Relaxed structures: I4/mmm TiAl3(101) on Cmcm TiSi2(010)

5 cells of TiAl3(101) on 7 of TiSi2(010), with [11-1] along [10-1]; the film is strained by −0.3% and −1.3% in the plane and +0.4% along its normal. The learned potential PET-MAD placed the film on the substrate, for up to three pairs of terminations. DFT then relaxed up to 6 Å on each side of the interface, with the rest of the substrate held and the rest of the film rigid, and the same atoms of each slab alone.

The interface (60 Al, 56 Si and 48 Ti atoms), relaxed in r2SCAN+rVV10:
164
Lattice="3.5224 3.5634 0 -14.0896 10.6902 0 0 0 40.32" pbc="T T F"
Si -0.005 0.892 7.232
Si -1.763 2.679 7.248
Si 1.759 2.679 7.248
Si -3.527 4.456 7.232
Si -0.005 4.456 7.232
Si -5.285 6.242 7.248
Si -1.763 6.242 7.248
Si -7.049 8.019 7.232
Si -3.527 8.019 7.232
Si -12.33 9.806 7.248
Si -8.808 9.806 7.248
Si -5.285 9.806 7.248
Si -10.572 11.583 7.232
Si -7.049 11.583 7.232
Ti -5.286 4.455 9.262
Ti -1.764 4.455 9.262
Ti 1.759 4.455 9.262
Ti -8.809 8.019 9.262
Ti -5.286 8.019 9.262
Ti -12.331 11.582 9.262
Ti -8.809 11.582 9.262
Si -3.525 2.674 9.749
Si -0.003 2.674 9.749
Si -7.048 6.238 9.749
Si -3.525 6.238 9.749
Si -10.57 9.801 9.749
Si -7.048 9.801 9.749
Si -10.57 13.365 9.749
Si 0 0.89 11.366
Si -3.523 4.454 11.366
Si 0 4.454 11.366
Si -7.045 8.017 11.366
Si -3.523 8.017 11.366
Si -10.568 11.581 11.366
Si -7.045 11.581 11.366
Ti -1.761 2.673 11.986
Ti 1.761 2.673 11.986
Ti -5.284 6.236 11.986
Ti -1.761 6.236 11.986
Ti -12.328 9.799 11.986
Ti -8.806 9.799 11.986
Ti -5.284 9.799 11.986
Si -3.521 2.671 13.974
Si -0.004 2.659 13.982
Si 1.753 4.444 13.964
Si -5.286 4.461 13.953
Si -1.76 4.451 13.95
Si -7.054 6.227 13.987
Si -3.524 6.242 13.974
Si -8.805 8.012 13.96
Si -5.293 8.015 13.973
Si -10.559 9.813 13.975
Si -7.043 9.795 13.982
Si -12.33 11.59 13.961
Si -8.797 11.59 13.952
Si -10.571 13.369 13.976
Ti -0.01 4.415 15.944
Ti -3.514 4.458 15.92
Ti -10.546 8.006 15.94
Ti -3.533 8.035 15.945
Ti -10.547 11.617 15.919
Ti -0.015 0.895 15.955
Ti -7.054 7.996 15.98
Si -1.736 6.285 16.508
Si -8.786 9.763 16.536
Si -1.779 2.58 16.62
Si -5.3 6.242 16.628
Si -12.299 9.897 16.561
Si 1.719 2.668 16.706
Si -5.314 9.773 16.709
Si -1.758 4.458 17.947
Si -8.749 11.585 17.953
Si -5.27 4.432 18.231
Si -8.807 8.067 18.249
Si -5.356 7.986 18.312
Si 1.745 4.443 18.41
Si -12.395 11.595 18.37
Ti -3.478 6.238 18.512
Ti -10.575 9.899 18.591
Ti -10.493 13.273 18.557
Ti -3.555 2.699 18.703
Ti -7.032 6.122 18.732
Ti -0.054 2.69 18.849
Ti -7.081 9.859 18.893
Al -8.554 11.952 20.348
Al -1.597 4.346 20.351
Al -4.901 5.535 20.51
Al 2.045 2.756 20.581
Al -8.503 7.097 20.562
Ti 1.016 5.185 21.044
Ti -5.905 8.043 20.973
Ti -13.046 10.925 20.988
Ti -2.521 6.718 21.139
Ti -9.56 9.423 21.137
Al -0.102 2.744 21.927
Al -7.014 5.582 22.003
Al -7.097 10.516 21.98
Al -10.549 11.926 21.992
Al -3.523 4.078 22.051
Al 2.511 3.875 22.895
Al -1.034 5.237 22.888
Al -4.533 6.707 22.921
Al -8.028 8.129 22.919
Al -11.615 9.504 22.867
Al -5.561 9.163 23.735
Al -12.627 12.021 23.704
Al -2.059 2.712 23.772
Al -2.057 7.722 23.78
Al -9.118 10.551 23.769
Ti 0.431 3.788 24.612
Ti -3.091 5.221 24.635
Ti -6.599 6.65 24.628
Ti -10.143 8.067 24.612
Ti -10.139 13.065 24.611
Al -0.584 1.302 25.502
Al -0.598 6.283 25.504
Al -4.115 7.725 25.51
Al -7.635 9.142 25.505
Al -11.178 10.57 25.486
Al 1.9 2.366 26.375
Al -1.622 3.792 26.375
Al -5.145 5.217 26.375
Al -8.667 6.642 26.375
Al -8.667 11.631 26.375
Al 0.874 4.861 27.253
Al -2.648 6.286 27.253
Al -6.171 7.711 27.253
Al -9.693 9.137 27.253
Al -13.215 10.562 27.253
Ti -0.153 2.368 28.125
Ti -3.676 3.793 28.125
Ti -3.676 8.782 28.125
Ti -7.198 10.207 28.125
Ti -10.721 11.633 28.125
Al 2.341 3.434 28.99
Al -1.181 4.86 28.99
Al -4.703 6.285 28.99
Al -8.226 7.71 28.99
Al -11.748 9.136 28.99
Al -2.216 2.353 29.857
Al -2.216 7.341 29.857
Al -5.738 8.767 29.857
Al -9.261 10.192 29.857
Al -12.783 11.617 29.857
Al 0.279 3.419 30.706
Al -3.244 4.845 30.706
Al -6.766 6.27 30.706
Al -6.766 11.259 30.706
Al -10.289 12.684 30.706
Ti -0.747 0.93 31.627
Ti -0.747 5.919 31.627
Ti -4.269 7.344 31.627
Ti -7.791 8.77 31.627
Ti -11.314 10.195 31.627
Al 1.714 1.907 32.475
Al -1.808 3.332 32.475
Al -5.331 4.758 32.475
Al -5.33 9.746 32.475
Al -8.853 11.172 32.475
Al 0.587 4.172 33.224
Al -2.936 5.598 33.224
Al -6.458 7.023 33.224
Al -9.98 8.448 33.224
Al -9.98 13.437 33.224

The strained slab of I4/mmm TiAl3(101) alone (60 Al and 20 Ti atoms), relaxed in r2SCAN+rVV10:
80
Lattice="3.5224 3.5634 0 -14.0896 10.6902 0 0 0 25.92" pbc="T T F"
Al 2.081 2.788 6.471
Al -1.441 4.213 6.471
Al -4.963 5.639 6.471
Al -8.486 7.064 6.471
Al -8.486 12.053 6.471
Ti 1.018 5.221 7.234
Ti -2.505 6.646 7.234
Ti -6.027 8.071 7.234
Ti -9.549 9.497 7.234
Ti -13.072 10.922 7.234
Al -0.001 2.736 8.125
Al -3.523 4.162 8.125
Al -7.046 5.587 8.125
Al -7.046 10.576 8.125
Al -10.568 12.001 8.125
Al 2.5 3.819 9.021
Al -1.023 5.244 9.021
Al -4.545 6.669 9.021
Al -8.067 8.095 9.021
Al -11.59 9.52 9.021
Al -2.052 2.74 9.911
Al -2.052 7.729 9.911
Al -5.575 9.154 9.911
Al -9.097 10.579 9.911
Al -12.619 12.005 9.911
Ti 0.441 3.809 10.793
Ti -3.082 5.235 10.793
Ti -6.604 6.66 10.793
Ti -10.127 8.086 10.793
Ti -10.127 13.074 10.793
Al -0.588 1.315 11.664
Al -0.587 6.304 11.664
Al -4.11 7.729 11.664
Al -7.632 9.155 11.664
Al -11.155 10.58 11.664
Al 1.906 2.376 12.546
Al -1.616 3.802 12.546
Al -5.139 5.227 12.546
Al -8.661 6.652 12.546
Al -8.661 11.641 12.546
Al 0.88 4.87 13.423
Al -2.642 6.296 13.423
Al -6.164 7.721 13.423
Al -9.687 9.146 13.423
Al -13.209 10.572 13.423
Ti -0.147 2.377 14.295
Ti -3.67 3.803 14.295
Ti -3.67 8.792 14.295
Ti -7.192 10.217 14.295
Ti -10.714 11.642 14.295
Al 2.348 3.444 15.16
Al -1.175 4.87 15.16
Al -4.697 6.295 15.16
Al -8.22 7.72 15.16
Al -11.742 9.146 15.16
Al -2.209 2.362 16.027
Al -2.21 7.351 16.027
Al -5.732 8.777 16.027
Al -9.254 10.202 16.027
Al -12.777 11.627 16.027
Al 0.285 3.429 16.877
Al -3.237 4.854 16.877
Al -6.76 6.28 16.877
Al -6.76 11.269 16.877
Al -10.282 12.694 16.877
Ti -0.74 0.94 17.797
Ti -0.74 5.929 17.797
Ti -4.263 7.354 17.797
Ti -7.785 8.78 17.797
Ti -11.307 10.205 17.797
Al 1.721 1.917 18.645
Al -1.802 3.342 18.645
Al -5.324 4.767 18.645
Al -5.324 9.756 18.645
Al -8.847 11.181 18.645
Al 0.593 4.182 19.394
Al -2.929 5.607 19.394
Al -6.452 7.033 19.394
Al -9.974 8.458 19.394
Al -9.974 13.447 19.394

The interface (60 Al, 56 Si and 48 Ti atoms), relaxed in r2SCAN+rVV10:
164
Lattice="3.5224 3.5634 0 -14.0896 10.6902 0 0 0 40.32" pbc="T T F"
Si -5.283 4.452 6.987
Si -1.76 4.452 6.987
Si 1.762 4.452 6.987
Si -8.805 8.015 6.987
Si -5.283 8.015 6.987
Si -12.328 11.579 6.987
Si -8.805 11.579 6.987
Ti 0 2.671 7.578
Ti -7.045 6.235 7.578
Ti -3.522 6.235 7.578
Ti 0 6.235 7.578
Ti -10.567 9.798 7.578
Ti -7.045 9.798 7.578
Ti -10.567 13.361 7.578
Si 0.002 0.893 9.53
Si -3.52 4.457 9.53
Si 0.002 4.457 9.53
Si -10.565 8.02 9.53
Si -7.043 8.02 9.53
Si -3.52 8.02 9.53
Si -10.565 11.584 9.53
Si -1.76 2.675 9.552
Si 1.763 2.675 9.552
Si -5.282 6.238 9.552
Si -1.76 6.238 9.552
Si -12.327 9.802 9.552
Si -8.805 9.802 9.552
Si -5.282 9.802 9.552
Ti -5.284 4.454 11.547
Ti -1.761 4.454 11.547
Ti 1.761 4.454 11.547
Ti -8.806 8.018 11.547
Ti -5.284 8.018 11.547
Ti -12.328 11.581 11.547
Ti -8.806 11.581 11.547
Si -3.522 2.673 12.119
Si 0 2.673 12.119
Si -7.045 6.236 12.119
Si -3.522 6.236 12.119
Si -10.567 9.799 12.119
Si -7.045 9.799 12.119
Si -10.567 13.363 12.119
Si 0 0.891 13.695
Si -3.522 4.454 13.695
Si 0 4.454 13.695
Si -10.567 8.018 13.695
Si -7.045 8.018 13.695
Si -3.522 8.018 13.695
Si -10.567 11.581 13.695
Ti -1.762 2.688 14.274
Ti 1.759 2.673 14.254
Ti -5.285 6.222 14.251
Ti -1.763 6.227 14.274
Ti -12.315 9.791 14.265
Ti -8.808 9.813 14.275
Ti -5.282 9.807 14.263
Si 1.755 4.459 16.235
Si -5.285 7.994 16.225
Si -3.522 2.704 16.31
Si 0 2.69 16.285
Si -5.312 4.433 16.301
Si -1.751 4.469 16.341
Si -7.048 6.229 16.27
Si -3.545 6.184 16.292
Si -8.803 8.039 16.271
Si -10.556 9.826 16.337
Si -7.03 9.829 16.276
Si -12.315 11.588 16.267
Si -8.767 11.599 16.322
Si -10.551 13.348 16.253
Ti -0.043 0.808 18.126
Ti -3.58 7.925 18.165
Ti -7.032 8.082 18.157
Ti -10.516 11.655 18.244
Ti -3.571 4.422 18.305
Ti 0.103 4.589 18.281
Ti -10.469 8.026 18.339
Si -5.148 9.765 18.724
Si 1.731 2.623 18.846
Si -1.506 2.713 19.019
Si -8.736 9.86 19.181
Si -5.494 6.399 19.295
Si -1.96 6.13 19.431
Si -12.49 9.94 19.38
Al -6.71 9.474 20.549
Al 0.299 1.652 20.587
Al -3.353 2.956 20.598
Al -3.086 8.084 20.693
Al -10.519 10.738 20.686
Ti -7.696 6.94 21.085
Ti -1.009 4.157 21.193
Ti -4.107 5.594 21.239
Ti -8.111 11.842 21.166
Ti -11.215 13.361 21.16
Al -1.819 1.596 22.192
Al -5.253 8.049 22.198
Al -8.872 9.381 22.156
Al -1.785 6.611 22.328
Al -12.463 10.87 22.302
Al 0.688 2.745 23.018
Al -6.332 10.55 23
Al -2.833 4.11 23.12
Al -6.28 5.614 23.1
Al -9.93 11.932 23.101
Al -7.361 8.026 23.924
Al -10.931 9.421 23.939
Al 3.145 3.74 23.974
Al -0.329 5.157 23.975
Al -3.851 6.634 23.983
Ti -1.369 2.666 24.822
Ti -4.89 9.104 24.815
Ti -8.416 10.495 24.79
Ti -11.969 11.932 24.829
Ti -4.878 4.108 24.863
Al 1.113 3.732 25.712
Al -2.394 5.166 25.709
Al -5.924 6.6 25.715
Al -9.444 8.007 25.675
Al -9.452 12.989 25.696
Al 0.092 1.236 26.579
Al -3.431 2.661 26.579
Al -3.431 7.65 26.579
Al -6.953 9.075 26.579
Al -10.476 10.5 26.579
Al -0.934 3.73 27.456
Al -4.457 5.155 27.456
Al -7.979 6.58 27.456
Al -7.979 11.569 27.456
Al -11.502 12.995 27.456
Ti 1.561 4.8 28.328
Ti -1.962 6.226 28.328
Ti -5.484 7.651 28.328
Ti -9.007 9.076 28.328
Ti -12.529 10.502 28.328
Al 0.533 2.304 29.193
Al -2.989 3.729 29.193
Al -6.512 5.154 29.193
Al -6.512 10.143 29.193
Al -10.034 11.568 29.193
Al 3.021 3.36 30.06
Al -0.502 4.785 30.06
Al -4.024 6.21 30.06
Al -7.547 7.636 30.06
Al -11.069 9.061 30.06
Al -1.53 2.288 30.91
Al -1.53 7.277 30.91
Al -5.052 8.702 30.91
Al -8.575 10.128 30.91
Al -12.097 11.553 30.91
Ti 0.967 3.363 31.83
Ti -2.555 4.788 31.83
Ti -6.077 6.214 31.83
Ti -9.6 7.639 31.83
Ti -9.6 12.628 31.83
Al -0.094 0.776 32.678
Al -0.094 5.765 32.678
Al -3.616 7.19 32.678
Al -7.139 8.615 32.678
Al -10.661 10.041 32.678
Al -1.222 3.041 33.427
Al -4.744 4.467 33.427
Al -4.744 9.455 33.427
Al -8.266 10.881 33.427
Al -11.789 12.306 33.427

The interface (60 Al, 56 Si and 48 Ti atoms), relaxed in r2SCAN+rVV10:
164
Lattice="3.5224 3.5634 0 -14.0896 10.6902 0 0 0 40.32" pbc="T T F"
Ti -0.003 0.891 7.21
Ti -3.526 4.454 7.21
Ti -0.003 4.454 7.21
Ti -7.048 8.017 7.21
Ti -3.526 8.017 7.21
Ti -10.57 11.581 7.21
Ti -7.048 11.581 7.21
Si -1.764 2.673 7.392
Si 1.758 2.673 7.392
Si -5.287 6.236 7.392
Si -1.764 6.236 7.392
Si -12.332 9.8 7.392
Si -8.809 9.8 7.392
Si -5.287 9.8 7.392
Si -5.284 4.453 9.121
Si -1.762 4.453 9.121
Si 1.76 4.453 9.121
Si -8.807 8.016 9.121
Si -5.284 8.016 9.121
Si -12.329 11.58 9.121
Si -8.807 11.579 9.121
Ti 0.001 2.67 9.789
Ti -7.044 6.234 9.789
Ti -3.522 6.234 9.789
Ti 0.001 6.234 9.789
Ti -10.567 9.797 9.789
Ti -7.044 9.797 9.789
Ti -10.567 13.361 9.789
Si 0 0.891 11.742
Si -1.761 2.673 11.75
Si 1.761 2.673 11.75
Si -3.522 4.454 11.742
Si 0 4.454 11.742
Si -5.284 6.236 11.75
Si -1.761 6.236 11.75
Si -10.567 8.018 11.742
Si -7.045 8.018 11.742
Si -3.522 8.018 11.742
Si -12.328 9.799 11.75
Si -8.806 9.799 11.75
Si -5.284 9.799 11.75
Si -10.567 11.581 11.742
Ti -5.284 4.454 13.729
Ti -1.761 4.454 13.729
Ti 1.761 4.454 13.729
Ti -8.806 8.018 13.729
Ti -5.284 8.018 13.729
Ti -12.328 11.581 13.729
Ti -8.806 11.581 13.729
Si -0.001 2.67 14.297
Si -7.042 6.238 14.292
Si -3.524 6.229 14.299
Si -0.007 6.235 14.299
Si -10.569 9.801 14.3
Si -7.036 9.814 14.298
Si -10.57 13.35 14.308
Si -0.013 0.881 15.88
Si -3.538 4.442 15.904
Si -0.015 4.448 15.897
Si -10.546 8.046 15.91
Si -7.02 8.035 15.874
Si -3.521 8.017 15.885
Si -10.587 11.559 15.917
Ti -1.781 2.666 16.499
Ti 1.744 2.659 16.528
Ti -5.276 6.226 16.467
Ti -1.784 6.217 16.49
Ti -12.359 9.764 16.507
Ti -8.766 9.831 16.483
Ti -5.264 9.845 16.513
Si 1.974 4.5 18.444
Si -6.999 6.165 18.427
Si -3.565 6.332 18.361
Si -5.247 8.041 18.402
Si -10.604 9.827 18.388
Si -10.603 13.152 18.42
Si -1.913 4.355 18.512
Si -0.068 6.071 18.53
Si -8.568 8.179 18.469
Si 0.019 2.799 18.553
Si -6.886 9.931 18.569
Si -12.45 11.532 18.597
Si -5.203 4.39 18.728
Si -8.778 11.439 18.743
Al -10.026 8.553 20.411
Al 0.636 4.425 20.458
Al -2.592 5.747 20.509
Al -6.374 7.327 20.47
Ti -3.67 8.191 20.62
Al -13.232 10.181 20.578
Ti -10.734 11.268 20.665
Ti -0.303 1.879 20.996
Ti -3.748 3.386 20.996
Ti -7.587 9.721 21.041
Al -4.8 5.847 21.934
Al 2.212 3.022 22.015
Al -8.439 7.26 22.026
Al -8.413 12.195 22.113
Al -1.278 4.364 22.151
Al -5.82 8.408 22.817
Al -2.317 1.952 22.884
Al -2.315 7.008 22.851
Al -9.5 9.789 22.853
Al -12.827 11.293 22.893
Al -6.878 5.854 23.722
Al 0.18 2.975 23.797
Al -3.381 4.445 23.762
Al -6.94 10.791 23.786
Al -10.429 12.285 23.799
Ti 2.656 4.054 24.62
Ti -0.88 5.493 24.62
Ti -4.408 6.91 24.588
Ti -7.946 8.315 24.574
Ti -11.478 9.746 24.641
Al -1.918 2.982 25.496
Al -5.443 4.409 25.495
Al -5.439 9.376 25.484
Al -8.978 10.805 25.498
Al -12.482 12.236 25.53
Al 0.573 4.038 26.374
Al -2.949 5.463 26.374
Al -6.472 6.889 26.374
Al -9.994 8.314 26.374
Al -9.994 13.303 26.374
Al -0.453 1.544 27.251
Al -0.453 6.532 27.251
Al -3.975 7.958 27.251
Al -7.497 9.383 27.251
Al -11.02 10.809 27.251
Ti 2.042 2.614 28.123
Ti -1.48 4.039 28.123
Ti -5.002 5.465 28.123
Ti -8.525 6.89 28.123
Ti -8.525 11.879 28.123
Al 1.015 5.106 28.988
Al -2.508 6.532 28.988
Al -6.03 7.957 28.988
Al -9.552 9.382 28.988
Al -13.075 10.808 28.988
Al -0.02 2.599 29.855
Al -3.542 4.024 29.855
Al -7.065 5.45 29.855
Al -7.065 10.439 29.855
Al -10.587 11.864 29.855
Al 2.474 3.666 30.705
Al -1.048 5.091 30.705
Al -4.57 6.516 30.705
Al -8.093 7.942 30.705
Al -11.615 9.367 30.705
Ti -2.073 2.602 31.625
Ti -2.073 7.591 31.625
Ti -5.596 9.016 31.625
Ti -9.118 10.442 31.625
Ti -12.64 11.867 31.625
Al 0.388 3.579 32.473
Al -3.135 5.004 32.473
Al -6.657 6.429 32.473
Al -10.18 7.855 32.473
Al -10.18 12.843 32.473
Al -0.74 0.855 33.222
Al -0.74 5.844 33.222
Al -4.262 7.269 33.222
Al -7.785 8.695 33.222
Al -11.307 10.12 33.222
